Relaxed surfaces of TiNiPd (P4/nmm)

Miller indices refer to the conventional cell with roughly a = 3.1 Å, c = 8.5 Å. A slab's termination, or an adsorbate's site, needn't be the most stable one. Unless it was free, the lattice is the bulk crystal's, which may come from another functional.

A (001) slab (4 Ni, 4 Pd and 4 Ti atoms), relaxed in r2SCAN:
12
Lattice="3.122 0 0 0 3.122 0 0 0 29.8284" pbc="T T F"
Pd 2.342 2.342 7.356
Ti 0.781 0.781 8.834
Ni 2.342 2.342 10.052
Ni 0.781 0.781 11.315
Ti 2.342 2.342 12.581
Pd 0.781 0.781 14.009
Pd 2.342 2.342 15.82
Ti 0.781 0.781 17.247
Ni 2.342 2.342 18.513
Ni 0.781 0.781 19.776
Ti 2.342 2.342 20.994
Pd 0.781 0.781 22.473

A (110) slab (10 Ni, 10 Pd and 10 Ti atoms), relaxed in r2SCAN with the first 6 atoms held:
30
Lattice="4.4152 0 0 0 8.4711 0 0 0 23.5304" pbc="T T F"
Ni 2.208 0.641 11.765
Ti 0 1.891 11.765
Pd 2.208 3.329 11.765
Pd 0 5.143 11.765
Ti 2.208 6.581 11.765
Ni 0 7.83 11.765
Ti 0 1.842 7.359
Pd 2.208 3.277 7.394
Pd 0 5.194 7.394
Ti 2.208 6.63 7.359
Ni 2.208 0.64 7.515
Ni 0 7.831 7.515
Ni 0 0.678 9.544
Pd 0 3.327 9.497
Pd 2.208 5.144 9.497
Ni 2.208 7.793 9.544
Ti 2.208 1.917 9.571
Ti 0 6.554 9.571
Ni 0 0.678 13.986
Ti 2.208 1.917 13.959
Pd 0 3.327 14.034
Pd 2.208 5.144 14.034
Ti 0 6.554 13.959
Ni 2.208 7.793 13.986
Ni 2.208 0.64 16.016
Ni 0 7.831 16.016
Pd 2.208 3.277 16.136
Pd 0 5.194 16.136
Ti 0 1.842 16.171
Ti 2.208 6.63 16.171
